Relaxed structures from a DFT study of these cases:
- the reaction Sc* + F* + HNMe2(g) → Sc(NMe2)* + HF(g) at a top Sc atom (originally bonded to 5 F) on ScF3(100) at its fivefold site
- the reaction Sc(NMe2)* + 2 F* → Sc vacancy + ScF2(NMe2)(g) at a top Sc atom (originally bonded to 5 F) on ScF3(100) at its fivefold site
- the reaction Sc* + 3 F* → Sc vacancy + ScF3(g) at a top Sc atom (originally bonded to 5 F) on ScF3(100) at its fivefold site
- the reaction Sc* + 3 F* + HNMe2(g) → Sc vacancy + ScF2(NMe2)(g) + HF(g) at a top Sc atom (originally bonded to 5 F) on ScF3(100) at its fivefold site
- the etch reaction ScF3(s) + HNMe2(g) → ScF2(NMe2)(g) + HF(g) of bulk ScF3 (Pm-3m)
- the reaction Sc* + F* + Ga(NMe2)3(g) → Sc(NMe2)* + GaF(NMe2)2(g) at a top Sc atom (originally bonded to 5 F) on ScF3(100) at its fivefold site
- the reaction Sc* + 3 F* + Ga(NMe2)3(g) → Sc vacancy + ScF2(NMe2)(g) + GaF(NMe2)2(g) at a top Sc atom (originally bonded to 5 F) on ScF3(100) at its fivefold site
- a top Sc atom (originally bonded to 5 F) carrying 1 NMe2 (the surface has 1 F fewer) on ScF3(100) at its fivefold site

They can include metastable forms and reference structures, such as a clean host or a free molecule. Learned potentials proposed many of the starting structures, and made any amorphous part.

A slab (C2F89H6NSc30), relaxed in r2SCAN+rVV10 with the first 35 atoms held:
128
Lattice="12.7155 0 0 0 12.7155 0 0 0 32.5" pbc="T T F"
F 8.837 1.39 6.002
F 1.21 3.934 6.002
F 6.298 6.477 6
F 11.379 9.02 6.001
F 3.749 11.561 6.002
Sc 8.912 1.263 7.825
Sc 1.282 3.806 7.824
Sc 6.368 6.349 7.822
Sc 11.455 8.892 7.823
Sc 3.825 11.435 7.824
F 10.866 0.598 7.906
F 0.639 1.844 7.917
F 3.237 3.141 7.907
F 5.725 4.387 7.915
F 8.323 5.684 7.906
F 10.812 6.931 7.918
F 0.694 8.227 7.903
F 3.183 9.474 7.919
F 5.78 10.771 7.904
F 8.268 12.017 7.918
F 4.487 0.663 8.087
F 6.963 1.904 8.101
F 9.573 3.205 8.089
F 12.049 4.447 8.099
F 1.943 5.748 8.091
F 4.419 6.989 8.096
F 7.029 8.292 8.088
F 9.506 9.533 8.1
F 12.117 10.835 8.087
F 1.877 12.076 8.102
Sc 0.005 0.001 8.293
Sc 5.091 2.544 8.293
Sc 10.177 5.087 8.293
Sc 2.548 7.63 8.292
Sc 7.634 10.173 8.293
F 8.975 1.162 9.99
F 1.353 3.699 9.98
F 6.417 6.233 9.975
F 11.516 8.799 9.973
F 3.928 11.318 9.978
F 12.623 0.146 10.198
F 4.979 2.683 10.206
F 10.117 5.221 10.206
F 2.475 7.749 10.212
F 7.529 10.31 10.207
F 1.88 12.026 11.828
F 6.966 1.857 11.901
Sc 1.294 3.799 11.933
Sc 6.366 6.347 11.929
Sc 11.438 8.894 11.924
Sc 3.802 11.442 11.929
F 4.404 0.648 12.04
Sc 8.905 1.261 11.975
F 9.522 3.197 12.023
F 12.084 4.407 12.015
F 1.875 5.732 12.04
F 4.431 6.943 12.03
F 6.942 8.278 11.974
F 9.506 9.479 12
F 12.029 10.823 12.031
F 10.838 0.667 12.164
F 0.69 1.889 12.202
F 3.205 3.214 12.221
F 5.775 4.437 12.207
F 8.284 5.762 12.194
F 10.864 6.982 12.168
F 0.641 8.308 12.202
F 3.224 9.522 12.2
F 8.32 12.045 12.2
Sc 0.012 12.705 12.235
Sc 5.112 2.528 12.268
Sc 10.187 5.076 12.261
Sc 2.543 7.626 12.274
Sc 7.615 10.166 12.261
F 5.711 10.854 12.258
F 8.683 1.426 13.979
F 1.247 3.876 14.011
F 6.325 6.49 14.002
F 11.356 9.012 14.003
F 3.555 11.602 14.006
F 5.232 2.409 14.228
F 10.283 5.063 14.217
F 2.572 7.55 14.237
F 7.629 9.982 14.213
F 0.445 12.473 14.156
F 10.916 0.583 14.908
Sc 9.191 1.158 15.917
Sc 1.373 3.788 15.918
Sc 6.378 6.353 15.915
Sc 11.396 8.902 15.912
Sc 3.647 11.508 15.924
F 8.405 12.023 15.982
Sc 12.464 0.07 16.084
F 3.226 3.128 16.134
F 9.706 3.089 16.105
F 5.808 4.461 16.137
F 8.263 5.726 16.136
F 5.555 10.834 16.074
F 0.617 1.919 16.203
F 10.85 7.025 16.188
F 0.567 8.3 16.157
F 3.104 9.611 16.163
F 4.416 0.582 16.272
F 7.237 1.794 16.338
F 12.224 4.434 16.269
Sc 10.225 5.048 16.34
F 1.957 5.648 16.263
F 4.504 6.966 16.257
F 6.962 8.207 16.326
F 9.531 9.472 16.287
Sc 7.537 10.196 16.321
F 11.995 10.806 16.275
Sc 5.284 2.467 16.362
Sc 2.538 7.632 16.371
F 1.784 12.118 16.472
N 10.815 0.617 17.476
H 11.518 2.601 17.779
H 10.073 11.36 17.765
F 7.515 10.394 18.147
F 5.136 2.586 18.184
F 10.169 5.031 18.177
F 2.482 7.707 18.201
C 10.342 12.237 18.346
C 11.151 1.755 18.354
H 10.277 2.1 18.92
H 9.455 12.535 18.92
H 11.916 1.476 19.092
H 11.109 11.948 19.078

A slab (C2F89H6NSc30), relaxed in r2SCAN+rVV10 with the first 35 atoms held:
128
Lattice="12.7155 0 0 0 12.7155 0 0 0 32.5" pbc="T T F"
F 8.837 1.39 6.002
F 1.21 3.934 6.002
F 6.298 6.477 6
F 11.379 9.02 6.001
F 3.749 11.561 6.002
Sc 8.912 1.263 7.825
Sc 1.282 3.806 7.824
Sc 6.368 6.349 7.822
Sc 11.455 8.892 7.823
Sc 3.825 11.435 7.824
F 10.866 0.598 7.906
F 0.639 1.844 7.917
F 3.237 3.141 7.907
F 5.725 4.387 7.915
F 8.323 5.684 7.906
F 10.812 6.931 7.918
F 0.694 8.227 7.903
F 3.183 9.474 7.919
F 5.78 10.771 7.904
F 8.268 12.017 7.918
F 4.487 0.663 8.087
F 6.963 1.904 8.101
F 9.573 3.205 8.089
F 12.049 4.447 8.099
F 1.943 5.748 8.091
F 4.419 6.989 8.096
F 7.029 8.292 8.088
F 9.506 9.533 8.1
F 12.117 10.835 8.087
F 1.877 12.076 8.102
Sc 0.005 0.001 8.293
Sc 5.091 2.544 8.293
Sc 10.177 5.087 8.293
Sc 2.548 7.63 8.292
Sc 7.634 10.173 8.293
F 8.989 1.218 9.991
F 1.342 3.713 9.974
F 6.443 6.271 9.982
F 11.548 8.875 9.976
F 3.903 11.331 9.977
F 12.63 0.082 10.211
F 5.005 2.681 10.205
F 10.053 5.131 10.203
F 2.472 7.747 10.213
F 7.522 10.214 10.207
Sc 1.283 3.803 11.926
Sc 6.374 6.364 11.936
F 10.88 6.963 11.918
Sc 11.45 8.882 11.933
Sc 3.827 11.442 11.93
F 4.415 0.659 12.024
Sc 8.914 1.265 11.978
F 6.979 1.886 12.005
F 12.063 4.379 12.011
F 1.863 5.737 12.044
F 4.441 6.951 12.016
F 9.525 9.478 12.03
F 1.894 12.016 11.963
F 8.332 12.043 11.995
F 9.51 3.205 12.102
F 6.964 8.289 12.09
F 12.032 10.808 12.141
F 10.85 0.696 12.218
F 0.716 1.881 12.162
F 3.196 3.237 12.193
F 5.777 4.454 12.177
Sc 10.189 5.092 12.245
F 8.286 5.767 12.235
F 0.657 8.317 12.227
F 3.242 9.521 12.196
F 5.737 10.856 12.229
Sc 5.101 2.55 12.261
Sc 2.552 7.626 12.276
Sc 7.646 10.189 12.273
Sc 0.013 12.703 12.268
F 8.744 1.083 13.983
F 1.18 3.882 14.007
F 6.309 6.471 14.012
F 11.288 8.719 14.017
F 3.713 11.575 14.002
F 5.094 2.512 14.218
F 10.45 5.509 14.166
F 2.611 7.522 14.239
F 7.748 10.249 14.237
F 0.166 12.62 14.222
F 9.519 3.316 14.912
Sc 9.007 1.568 15.922
Sc 1.267 3.785 15.916
Sc 6.379 6.473 15.923
Sc 11.376 8.743 15.938
Sc 3.817 11.48 15.916
F 10.864 0.791 15.982
F 7.074 2.058 16.143
F 3.145 3.223 16.149
Sc 10.094 4.843 16.091
F 0.559 8.185 16.131
F 3.207 9.585 16.141
F 12.044 10.643 16.148
F 5.706 10.898 16.131
F 4.438 0.631 16.248
F 0.703 1.904 16.224
F 5.745 4.584 16.164
F 8.248 5.721 16.213
F 7.03 8.318 16.196
Sc 5.117 2.598 16.341
F 12.07 4.358 16.279
F 1.864 5.651 16.28
F 4.517 7.027 16.305
F 9.58 9.499 16.289
F 1.958 12.038 16.343
F 8.382 12.32 16.318
Sc 12.688 12.629 16.331
Sc 2.536 7.629 16.371
Sc 7.699 10.372 16.373
F 10.767 6.877 16.474
N 9.564 3.188 17.479
H 11.534 2.446 17.779
H 7.577 3.895 17.774
F 5.125 2.663 18.178
F 2.459 7.709 18.2
F 7.58 10.267 18.198
F 12.506 12.666 18.158
C 10.654 2.715 18.356
C 8.422 3.53 18.353
H 10.354 1.828 18.927
H 8.073 2.659 18.921
H 10.939 3.482 19.089
H 8.699 4.297 19.089

A slab (C2F89H6NSc30), relaxed in r2SCAN+rVV10 with the first 35 atoms held:
128
Lattice="12.7155 0 0 0 12.7155 0 0 0 32.5" pbc="T T F"
F 8.837 1.39 6.002
F 1.21 3.934 6.002
F 6.298 6.477 6
F 11.379 9.02 6.001
F 3.749 11.561 6.002
Sc 8.912 1.263 7.825
Sc 1.282 3.806 7.824
Sc 6.368 6.349 7.822
Sc 11.455 8.892 7.823
Sc 3.825 11.435 7.824
F 10.866 0.598 7.906
F 0.639 1.844 7.917
F 3.237 3.141 7.907
F 5.725 4.387 7.915
F 8.323 5.684 7.906
F 10.812 6.931 7.918
F 0.694 8.227 7.903
F 3.183 9.474 7.919
F 5.78 10.771 7.904
F 8.268 12.017 7.918
F 4.487 0.663 8.087
F 6.963 1.904 8.101
F 9.573 3.205 8.089
F 12.049 4.447 8.099
F 1.943 5.748 8.091
F 4.419 6.989 8.096
F 7.029 8.292 8.088
F 9.506 9.533 8.1
F 12.117 10.835 8.087
F 1.877 12.076 8.102
Sc 0.005 0.001 8.293
Sc 5.091 2.544 8.293
Sc 10.177 5.087 8.293
Sc 2.548 7.63 8.292
Sc 7.634 10.173 8.293
F 8.949 1.172 10.028
F 1.317 3.705 9.968
F 6.421 6.208 9.978
F 11.543 8.806 9.974
F 3.909 11.302 9.98
F 12.684 0.111 10.209
F 5.043 2.709 10.205
F 10.082 5.203 10.209
F 2.455 7.787 10.209
F 7.5 10.364 10.186
Sc 1.27 3.811 11.923
Sc 6.359 6.343 11.928
F 6.945 8.282 11.891
Sc 11.456 8.896 11.925
F 9.505 9.47 11.938
Sc 3.824 11.439 11.93
F 4.404 0.649 11.964
F 6.951 1.855 12.05
F 12.055 4.394 12.005
F 1.844 5.754 11.994
F 4.427 6.935 11.98
F 12.036 10.819 12.033
F 1.905 12.01 12
Sc 8.905 1.266 12.054
F 9.486 3.216 12.096
F 3.19 3.251 12.12
F 10.875 6.988 12.117
F 10.852 0.677 12.185
F 0.711 1.89 12.205
F 8.273 5.79 12.231
F 3.244 9.521 12.22
Sc 7.631 10.156 12.165
F 5.743 10.833 12.237
F 8.323 12.011 12.202
Sc 5.08 2.537 12.267
F 5.778 4.447 12.278
Sc 10.177 5.088 12.278
Sc 2.548 7.623 12.267
F 0.648 8.326 12.271
Sc 0.012 12.711 12.276
F 8.843 1.253 14.019
F 1.239 3.95 13.993
F 6.299 6.653 14.002
F 11.232 9.009 14.005
F 3.839 11.583 14.017
F 4.908 2.42 14.206
F 10.318 5.195 14.224
F 2.661 7.494 14.221
F 7.636 9.835 14.17
F 0.17 12.534 14.215
Sc 1.277 3.814 15.911
Sc 6.352 6.361 15.901
Sc 11.44 8.899 15.912
Sc 3.809 11.451 15.93
F 10.844 0.603 15.957
F 6.929 1.823 15.976
F 9.571 3.208 16.014
F 5.742 4.502 15.997
F 0.604 8.286 15.993
F 8.221 11.946 16.036
F 0.68 1.934 16.095
F 8.233 5.812 16.088
F 3.268 9.549 16.086
Sc 7.629 10.119 16.083
Sc 8.905 1.277 16.191
F 3.127 3.187 16.212
Sc 5.108 2.528 16.334
F 12.158 4.448 16.329
F 1.918 5.674 16.272
F 4.517 6.981 16.342
F 10.841 7.064 16.266
Sc 2.546 7.622 16.349
F 12.035 10.727 16.313
F 5.726 10.755 16.313
F 1.965 11.99 16.27
Sc 12.696 12.714 16.345
F 4.439 0.547 16.378
Sc 10.178 5.068 16.363
F 9.512 9.486 16.393
F 6.971 8.241 16.474
F 0.002 0.089 18.177
N 8.829 1.19 18.16
F 5.183 2.73 18.158
F 10.022 5.127 18.191
F 2.403 7.817 18.165
H 6.95 0.267 18.291
H 10.699 2.125 18.375
C 7.74 0.659 18.941
C 9.881 1.738 18.99
H 7.271 1.423 19.577
H 9.518 2.57 19.609
H 8.073 12.558 19.606
H 10.315 0.979 19.656

A slab (C2F89H6NSc30), relaxed in r2SCAN+rVV10 with the first 35 atoms held:
128
Lattice="12.7155 0 0 0 12.7155 0 0 0 32.5" pbc="T T F"
F 8.837 1.39 6.002
F 1.21 3.934 6.002
F 6.298 6.477 6
F 11.379 9.02 6.001
F 3.749 11.561 6.002
Sc 8.912 1.263 7.825
Sc 1.282 3.806 7.824
Sc 6.368 6.349 7.822
Sc 11.455 8.892 7.823
Sc 3.825 11.435 7.824
F 10.866 0.598 7.906
F 0.639 1.844 7.917
F 3.237 3.141 7.907
F 5.725 4.387 7.915
F 8.323 5.684 7.906
F 10.812 6.931 7.918
F 0.694 8.227 7.903
F 3.183 9.474 7.919
F 5.78 10.771 7.904
F 8.268 12.017 7.918
F 4.487 0.663 8.087
F 6.963 1.904 8.101
F 9.573 3.205 8.089
F 12.049 4.447 8.099
F 1.943 5.748 8.091
F 4.419 6.989 8.096
F 7.029 8.292 8.088
F 9.506 9.533 8.1
F 12.117 10.835 8.087
F 1.877 12.076 8.102
Sc 0.005 0.001 8.293
Sc 5.091 2.544 8.293
Sc 10.177 5.087 8.293
Sc 2.548 7.63 8.292
Sc 7.634 10.173 8.293
F 8.966 1.18 10.031
F 1.33 3.691 9.982
F 6.41 6.213 9.977
F 11.534 8.792 9.967
F 3.912 11.299 9.972
F 12.643 0.159 10.207
F 4.984 2.758 10.186
F 10.119 5.207 10.209
F 2.484 7.791 10.209
F 7.522 10.284 10.205
F 4.444 0.649 11.944
Sc 1.277 3.807 11.935
Sc 6.362 6.348 11.928
Sc 11.448 8.899 11.92
Sc 3.822 11.43 11.921
F 1.914 12.055 11.909
F 6.956 1.888 11.971
F 1.894 5.731 11.974
F 4.438 6.961 12.002
F 6.958 8.258 11.991
F 9.522 9.498 11.97
F 12.075 10.815 11.988
Sc 8.917 1.263 12.058
F 9.537 3.204 12.051
F 12.086 4.427 12.064
F 10.847 6.993 12.139
F 0.682 1.905 12.24
Sc 5.095 2.535 12.166
F 3.19 3.189 12.163
F 5.744 4.432 12.222
F 8.264 5.744 12.199
F 0.644 8.286 12.218
F 5.718 10.823 12.239
F 8.292 12.044 12.194
F 10.843 0.645 12.269
Sc 10.178 5.087 12.275
Sc 2.544 7.621 12.268
F 3.209 9.535 12.258
Sc 7.634 10.159 12.269
Sc 0.021 12.703 12.27
F 8.719 1.397 14.018
F 1.361 3.966 14.02
F 6.262 6.405 14.015
F 11.348 9.028 13.99
F 3.725 11.708 13.99
F 4.992 2.453 14.189
F 10.266 5.149 14.222
F 2.609 7.454 14.222
F 7.653 9.911 14.205
F 0.274 12.484 14.196
F 10.87 0.559 15.8
Sc 1.276 3.814 15.931
Sc 6.346 6.369 15.93
Sc 11.427 8.903 15.908
Sc 3.795 11.45 15.891
F 8.249 12.031 15.91
F 0.753 1.918 16
F 3.206 9.567 16.01
Sc 5.086 2.522 16.115
F 9.504 3.213 16.053
F 0.592 8.239 16.069
F 5.655 10.842 16.078
Sc 8.962 1.232 16.19
F 8.186 5.711 16.168
F 10.833 7.038 16.187
F 6.908 1.95 16.28
F 5.674 4.446 16.309
F 12.156 4.406 16.267
F 1.933 5.647 16.333
F 4.48 6.929 16.298
F 6.944 8.195 16.266
F 9.58 9.501 16.305
Sc 7.627 10.19 16.332
F 12.109 10.719 16.337
Sc 12.709 12.705 16.314
F 4.422 0.642 16.392
F 3.18 3.179 16.405
Sc 10.166 5.063 16.358
Sc 2.532 7.628 16.351
F 1.987 12.039 16.368
F 12.681 0.264 18.129
N 9.06 1.136 18.154
F 10.122 5.132 18.192
F 2.5 7.826 18.172
F 7.466 10.251 18.159
H 9.864 11.909 18.168
H 8.291 3.059 18.503
C 9.542 12.687 18.868
C 8.643 2.183 19.055
H 10.408 0.215 19.498
H 8.763 12.245 19.502
H 7.831 1.847 19.721
H 9.467 2.526 19.697

A molecule (C2F2H6NSc), relaxed in r2SCAN+rVV10:
12
C2F2H6NSc
Sc 0.999 1.577 0.693
F 0.434 2.294 2.315
F 2.416 2.206 -0.335
N 0.01 0.015 0.006
C 0.318 -0.659 -1.24
C -1.114 -0.598 0.687
H -0.535 -0.636 -1.933
H 0.574 -1.715 -1.075
H 1.166 -0.183 -1.739
H -2.023 -0.571 0.07
H -1.33 -0.078 1.624
H -0.915 -1.652 0.926
